Relaxed structures from a DFT study of iPrOH adsorbed on bare Si(100), with buckled dimers (p(2×2))

They can include metastable forms and reference structures, such as a clean host or a free molecule. Learned potentials proposed many of the starting structures, and made any amorphous part.

A slab (C3H24OSi56), relaxed in r2SCAN+rVV10 with the first 32 atoms held:
84
Lattice="10.8715 0 0 0 10.8715 0 0 0 30" pbc="T T F"
H 0.814 0.797 5.007
H 6.227 0.815 5
H 1.92 1.904 5.007
H 7.338 1.927 5
H 3.515 3.532 5.007
H 8.969 3.509 5
H 4.622 4.638 5.007
H 10.08 4.62 5
H 6.25 6.233 5.007
H 0.791 6.251 5
H 7.356 7.339 5.007
H 1.903 7.362 5
H 3.533 8.945 5
H 8.951 8.968 5.007
H 4.644 10.056 5
H 10.057 10.074 5.007
Si 0 0 5.929
Si 5.436 0 5.929
Si 2.718 2.718 5.929
Si 8.154 2.718 5.929
Si 0 5.436 5.929
Si 5.436 5.436 5.929
Si 2.718 8.154 5.929
Si 8.154 8.154 5.929
Si 4.077 1.359 7.287
Si 9.513 1.359 7.287
Si 1.359 4.077 7.287
Si 6.795 4.077 7.287
Si 4.077 6.795 7.287
Si 9.513 6.795 7.287
Si 1.359 9.513 7.287
Si 6.795 9.513 7.287
Si 8.143 0.012 8.643
Si 5.483 2.672 8.64
Si 10.826 2.764 8.645
Si 2.709 5.445 8.645
Si 8.166 5.427 8.644
Si 0.046 8.108 8.642
Si 5.391 8.197 8.644
Si 2.726 10.86 8.644
Si 1.343 1.384 9.904
Si 4.103 4.054 9.899
Si 6.773 6.812 9.904
Si 9.534 9.493 9.898
Si 6.816 1.34 10.098
Si 9.493 4.102 10.101
Si 1.378 6.773 10.1
Si 4.051 9.531 10.098
Si 10.867 0.005 11.224
Si 2.716 2.725 11.223
Si 5.435 5.438 11.225
Si 8.152 8.16 11.224
Si 5.425 0.007 11.498
Si 8.144 2.731 11.505
Si 0.005 5.434 11.514
Si 2.719 8.146 11.509
Si 1.403 3.939 12.744
Si 4.219 6.757 12.74
Si 6.776 9.367 12.749
Si 9.658 1.377 12.751
Si 4.083 1.522 12.757
Si 6.625 4.068 12.771
Si 9.503 6.944 12.756
Si 1.206 9.514 12.753
Si 2.029 0.702 13.469
Si 7.439 6.128 13.479
Si 8.82 10.203 13.478
Si 3.346 4.819 13.756
Si 0.465 2.274 14.179
Si 4.992 3.146 14.249
Si 5.87 7.701 14.186
Si 10.388 8.635 14.191
H 1.605 6.756 14.848
O 2.926 5.346 15.49
H 0.31 4.857 15.788
C 1.865 6.354 15.831
H 3.018 4.649 16.157
H 3.379 7.833 16.211
C 0.69 5.642 16.444
H 10.765 6.37 16.611
C 2.494 7.415 16.692
H 1.766 8.214 16.843
H 0.957 5.202 17.409
H 2.775 7.013 17.669

A slab (C3H24OSi56), relaxed in r2SCAN+rVV10 with the first 32 atoms held:
84
Lattice="10.8715 0 0 0 10.8715 0 0 0 30" pbc="T T F"
H 0.814 0.797 5.007
H 6.227 0.815 5
H 1.92 1.904 5.007
H 7.338 1.927 5
H 3.515 3.532 5.007
H 8.969 3.509 5
H 4.622 4.638 5.007
H 10.08 4.62 5
H 6.25 6.233 5.007
H 0.791 6.251 5
H 7.356 7.339 5.007
H 1.903 7.362 5
H 3.533 8.945 5
H 8.951 8.968 5.007
H 4.644 10.056 5
H 10.057 10.074 5.007
Si 0 0 5.929
Si 5.436 0 5.929
Si 2.718 2.718 5.929
Si 8.154 2.718 5.929
Si 0 5.436 5.929
Si 5.436 5.436 5.929
Si 2.718 8.154 5.929
Si 8.154 8.154 5.929
Si 4.077 1.359 7.287
Si 9.513 1.359 7.287
Si 1.359 4.077 7.287
Si 6.795 4.077 7.287
Si 4.077 6.795 7.287
Si 9.513 6.795 7.287
Si 1.359 9.513 7.287
Si 6.795 9.513 7.287
Si 8.145 0.012 8.646
Si 5.488 2.671 8.639
Si 10.825 2.763 8.642
Si 2.709 5.447 8.645
Si 8.159 5.428 8.645
Si 0.045 8.115 8.644
Si 5.391 8.197 8.646
Si 2.73 10.851 8.64
Si 1.337 1.368 9.888
Si 4.109 4.056 9.895
Si 6.766 6.811 9.913
Si 9.535 9.497 9.91
Si 6.82 1.339 10.102
Si 9.485 4.099 10.095
Si 1.381 6.782 10.096
Si 4.057 9.531 10.103
Si 10.867 0.014 11.241
Si 2.728 2.695 11.185
Si 5.423 5.442 11.242
Si 8.153 8.155 11.228
Si 5.433 0.006 11.505
Si 8.146 2.73 11.514
Si 10.869 5.439 11.488
Si 2.72 8.154 11.516
Si 1.405 3.924 12.657
Si 9.665 1.39 12.782
Si 4.088 1.527 12.755
Si 6.621 4.068 12.774
Si 4.209 6.766 12.764
Si 9.51 6.94 12.754
Si 6.798 9.374 12.757
Si 1.213 9.521 12.767
Si 2.035 0.714 13.478
Si 7.445 6.124 13.477
Si 8.854 10.193 13.501
Si 3.299 4.816 13.719
Si 0.487 2.324 14.184
Si 4.974 3.167 14.249
Si 5.885 7.704 14.19
Si 10.417 8.606 14.204
O 2.482 5.248 15.335
H 1.8 4.589 15.571
H 2.863 7.775 15.962
H 4.273 5.758 16.195
C 3.235 5.74 16.538
C 2.738 7.13 16.832
H 1.684 7.118 17.114
H 3.421 3.753 17.343
C 3.049 4.734 17.642
H 3.319 7.552 17.653
H 1.994 4.655 17.923
H 3.604 5.059 18.523

A slab (C3H24OSi56), relaxed in r2SCAN+rVV10 with the first 32 atoms held:
84
Lattice="10.8715 0 0 0 10.8715 0 0 0 30" pbc="T T F"
H 0.814 0.797 5.007
H 6.227 0.815 5
H 1.92 1.904 5.007
H 7.338 1.927 5
H 3.515 3.532 5.007
H 8.969 3.509 5
H 4.622 4.638 5.007
H 10.08 4.62 5
H 6.25 6.233 5.007
H 0.791 6.251 5
H 7.356 7.339 5.007
H 1.903 7.362 5
H 3.533 8.945 5
H 8.951 8.968 5.007
H 4.644 10.056 5
H 10.057 10.074 5.007
Si 0 0 5.929
Si 5.436 0 5.929
Si 2.718 2.718 5.929
Si 8.154 2.718 5.929
Si 0 5.436 5.929
Si 5.436 5.436 5.929
Si 2.718 8.154 5.929
Si 8.154 8.154 5.929
Si 4.077 1.359 7.287
Si 9.513 1.359 7.287
Si 1.359 4.077 7.287
Si 6.795 4.077 7.287
Si 4.077 6.795 7.287
Si 9.513 6.795 7.287
Si 1.359 9.513 7.287
Si 6.795 9.513 7.287
Si 8.143 0.009 8.646
Si 5.483 2.666 8.639
Si 10.829 2.763 8.646
Si 2.708 5.445 8.645
Si 8.175 5.423 8.64
Si 0.04 8.109 8.644
Si 5.391 8.2 8.642
Si 2.726 10.867 8.645
Si 1.344 1.389 9.914
Si 4.098 4.045 9.895
Si 6.787 6.816 9.888
Si 9.529 9.49 9.91
Si 6.815 1.334 10.102
Si 9.495 4.097 10.103
Si 1.372 6.773 10.096
Si 4.056 9.541 10.095
Si -0.001 0 11.227
Si 2.712 2.732 11.244
Si 5.46 5.425 11.184
Si 8.14 8.158 11.241
Si 5.425 0.009 11.515
Si 8.149 2.721 11.505
Si 0.001 5.434 11.517
Si 2.715 8.156 11.487
Si 4.231 6.749 12.655
Si 9.652 1.354 12.756
Si 4.088 1.533 12.775
Si 1.388 3.946 12.767
Si 6.628 4.067 12.754
Si 9.505 6.942 12.767
Si 6.765 9.36 12.783
Si 1.215 9.515 12.754
Si 2.033 0.708 13.476
Si 7.441 6.119 13.478
Si 8.834 10.17 13.501
Si 3.339 4.857 13.72
Si 0.451 2.266 14.188
Si 4.989 3.182 14.249
Si 5.83 7.667 14.183
Si 10.421 8.608 14.205
O 2.923 5.68 15.339
H 3.598 6.349 15.566
H 0.41 5.151 15.882
H 2.509 3.881 16.241
C 2.44 4.928 16.547
C 1.01 5.338 16.774
H 0.94 6.396 17.033
H 4.404 4.91 17.431
H 0.592 4.744 17.589
C 3.389 5.223 17.68
H 3.383 6.289 17.924
H 3.069 4.676 18.568
